Relaxed surfaces of Pt2TiAl (P63/mmc)

Miller indices refer to the conventional cell with roughly a = 4.2 Å, c = 8.0 Å. A slab's termination, or an adsorbate's site, needn't be the most stable one. Unless it was free, the lattice is the bulk crystal's, which may come from another functional.

A (10-12) slab (12 Al, 24 Pt and 12 Ti atoms), relaxed in r2SCAN:
48
Lattice="8.3819 0 0 0 11.0697 0 0 0 22.9776" pbc="T T F"
Pt 8.363 0.887 7.45
Pt 1.913 2.823 7.572
Pt 2.051 7.624 8.458
Pt 6.295 7.559 8.473
Ti 8.351 9.588 8.481
Al 4.21 6.194 8.578
Al 8.344 6.18 8.58
Al 2.113 0.771 8.733
Ti 4.185 9.199 8.713
Al 6.336 1.028 8.811
Pt 6.295 4.671 9.114
Pt 2.087 4.937 9.179
Ti 0.07 3.161 9.286
Ti 4.085 3.168 9.274
Pt 4.229 0.589 9.927
Pt 2.077 9.741 10.101
Pt 6.305 9.742 10.08
Pt 8.378 0.513 10.325
Ti 6.262 7.02 10.919
Pt 4.198 5.235 11.002
Ti 2.121 7.073 10.954
Pt 8.378 5.337 11.059
Al 8.369 9.285 11.45
Al 2.095 3.93 11.489
Al 6.286 3.93 11.489
Al 4.204 9.644 11.528
Pt 4.195 2.522 11.918
Ti 2.07 0.787 12.024
Pt 8.375 2.625 11.975
Ti 6.311 0.839 12.059
Pt 4.195 7.347 12.653
Pt 2.114 9.188 12.876
Pt 6.268 9.187 12.898
Pt 8.343 7.27 13.05
Ti 0.106 4.692 13.703
Ti 4.121 4.698 13.692
Pt 2.104 2.922 13.798
Pt 6.278 3.188 13.864
Al 6.237 6.831 14.166
Al 2.078 7.088 14.245
Ti 0.006 9.73 14.265
Al 4.229 1.679 14.398
Al 8.363 1.665 14.4
Pt 2.14 0.235 14.52
Pt 6.278 0.3 14.505
Ti 4.222 9.341 14.497
Pt 2.278 5.037 15.405
Pt 4.21 6.972 15.528

A (10-12) slab with Cl added as an adsorbate (12 Al, 1 Cl, 24 Pt and 12 Ti atoms), relaxed in r2SCAN with the first 30 atoms held:
49
Lattice="8.3819 0 0 0 11.0697 0 0 0 22.9776" pbc="T T F"
Pt 8.363 0.887 6.2
Pt 1.913 2.823 6.322
Pt 2.051 7.624 7.208
Pt 6.295 7.559 7.223
Ti 8.351 9.588 7.231
Al 4.21 6.194 7.328
Al 8.344 6.18 7.33
Al 2.113 0.771 7.483
Ti 4.185 9.199 7.463
Al 6.336 1.028 7.561
Pt 6.295 4.671 7.864
Pt 2.087 4.937 7.929
Ti 0.07 3.161 8.036
Ti 4.085 3.168 8.024
Pt 4.229 0.589 8.677
Pt 6.305 9.742 8.83
Pt 2.077 9.741 8.851
Pt 8.378 0.513 9.075
Ti 6.262 7.02 9.669
Ti 2.121 7.073 9.704
Pt 4.198 5.235 9.752
Pt 8.378 5.337 9.809
Al 2.095 3.93 10.239
Al 6.286 3.93 10.239
Al 8.369 9.285 10.2
Al 4.204 9.644 10.278
Pt 4.195 2.522 10.668
Pt 8.375 2.625 10.725
Ti 2.07 0.787 10.774
Ti 6.311 0.839 10.809
Pt 4.198 7.34 11.406
Pt 2.113 9.172 11.646
Pt 6.267 9.174 11.662
Pt 8.351 7.272 11.758
Ti 0.106 4.697 12.446
Ti 4.12 4.698 12.443
Pt 2.108 2.933 12.544
Pt 6.275 3.196 12.617
Al 6.259 6.826 12.905
Al 2.069 7.064 12.98
Al 4.226 1.662 13.133
Al 8.364 1.663 13.127
Pt 2.117 0.248 13.229
Pt 6.291 0.308 13.221
Ti 4.22 9.33 13.238
Ti 8.38 9.647 13.228
Pt 2.275 5.03 14.172
Pt 4.222 6.939 14.258
Cl 0.005 9.113 15.388

A (10-12) slab (12 Al, 24 Pt and 12 Ti atoms), relaxed in HSE06+D4 with the first 30 atoms held:
48
Lattice="8.3819 0 0 0 11.0697 0 0 0 22.9776" pbc="T T F"
Pt 8.363 0.887 6.2
Pt 1.913 2.823 6.322
Pt 2.051 7.624 7.208
Pt 6.295 7.559 7.223
Ti 8.351 9.588 7.231
Al 4.21 6.194 7.328
Al 8.344 6.18 7.33
Al 2.113 0.771 7.483
Ti 4.185 9.199 7.463
Al 6.336 1.028 7.561
Pt 6.295 4.671 7.864
Pt 2.087 4.937 7.929
Ti 0.07 3.161 8.036
Ti 4.085 3.168 8.024
Pt 4.229 0.589 8.677
Pt 6.305 9.742 8.83
Pt 2.077 9.741 8.851
Pt 8.378 0.513 9.075
Ti 6.262 7.02 9.669
Ti 2.121 7.073 9.704
Pt 4.198 5.235 9.752
Pt 8.378 5.337 9.809
Al 2.095 3.93 10.239
Al 6.286 3.93 10.239
Al 8.369 9.285 10.2
Al 4.204 9.644 10.278
Pt 4.195 2.522 10.668
Pt 8.375 2.625 10.725
Ti 2.07 0.787 10.774
Ti 6.311 0.839 10.809
Pt 4.203 7.36 11.361
Pt 2.11 9.162 11.602
Pt 6.275 9.158 11.626
Pt 8.347 7.268 11.775
Ti 4.09 4.649 12.399
Ti 0.118 4.663 12.404
Pt 2.108 2.884 12.513
Pt 6.27 3.186 12.584
Al 6.239 6.644 12.774
Al 2.097 7.025 12.905
Ti 0.006 9.691 12.964
Al 4.23 1.643 13.087
Al 8.358 1.631 13.083
Pt 2.13 0.204 13.239
Pt 6.276 0.275 13.221
Ti 4.226 9.312 13.169
Pt 2.251 5.013 14.124
Pt 4.246 6.932 14.195

A (10-12) slab with Cl added as an adsorbate (12 Al, 1 Cl, 24 Pt and 12 Ti atoms), relaxed in HSE06+D4 with the first 30 atoms held:
49
Lattice="8.3819 0 0 0 11.0697 0 0 0 22.9776" pbc="T T F"
Pt 8.363 0.887 6.2
Pt 1.913 2.823 6.322
Pt 2.051 7.624 7.208
Pt 6.295 7.559 7.223
Ti 8.351 9.588 7.231
Al 4.21 6.194 7.328
Al 8.344 6.18 7.33
Al 2.113 0.771 7.483
Ti 4.185 9.199 7.463
Al 6.336 1.028 7.561
Pt 6.295 4.671 7.864
Pt 2.087 4.937 7.929
Ti 0.07 3.161 8.036
Ti 4.085 3.168 8.024
Pt 4.229 0.589 8.677
Pt 6.305 9.742 8.83
Pt 2.077 9.741 8.851
Pt 8.378 0.513 9.075
Ti 6.262 7.02 9.669
Ti 2.121 7.073 9.704
Pt 4.198 5.235 9.752
Pt 8.378 5.337 9.809
Al 2.095 3.93 10.239
Al 6.286 3.93 10.239
Al 8.369 9.285 10.2
Al 4.204 9.644 10.278
Pt 4.195 2.522 10.668
Pt 8.375 2.625 10.725
Ti 2.07 0.787 10.774
Ti 6.311 0.839 10.809
Pt 4.205 7.341 11.377
Pt 2.118 9.146 11.611
Pt 6.266 9.138 11.639
Pt 8.353 7.272 11.724
Ti 4.09 4.647 12.398
Ti 0.115 4.67 12.398
Pt 2.109 2.893 12.508
Pt 6.268 3.201 12.587
Al 6.265 6.635 12.767
Al 2.086 7.008 12.885
Al 4.226 1.622 13.075
Al 8.36 1.621 13.068
Pt 2.117 0.214 13.199
Pt 6.287 0.282 13.186
Ti 4.218 9.312 13.161
Ti 8.377 9.596 13.158
Pt 2.245 5.009 14.126
Pt 4.259 6.912 14.184
Cl 8.38 9.071 15.299
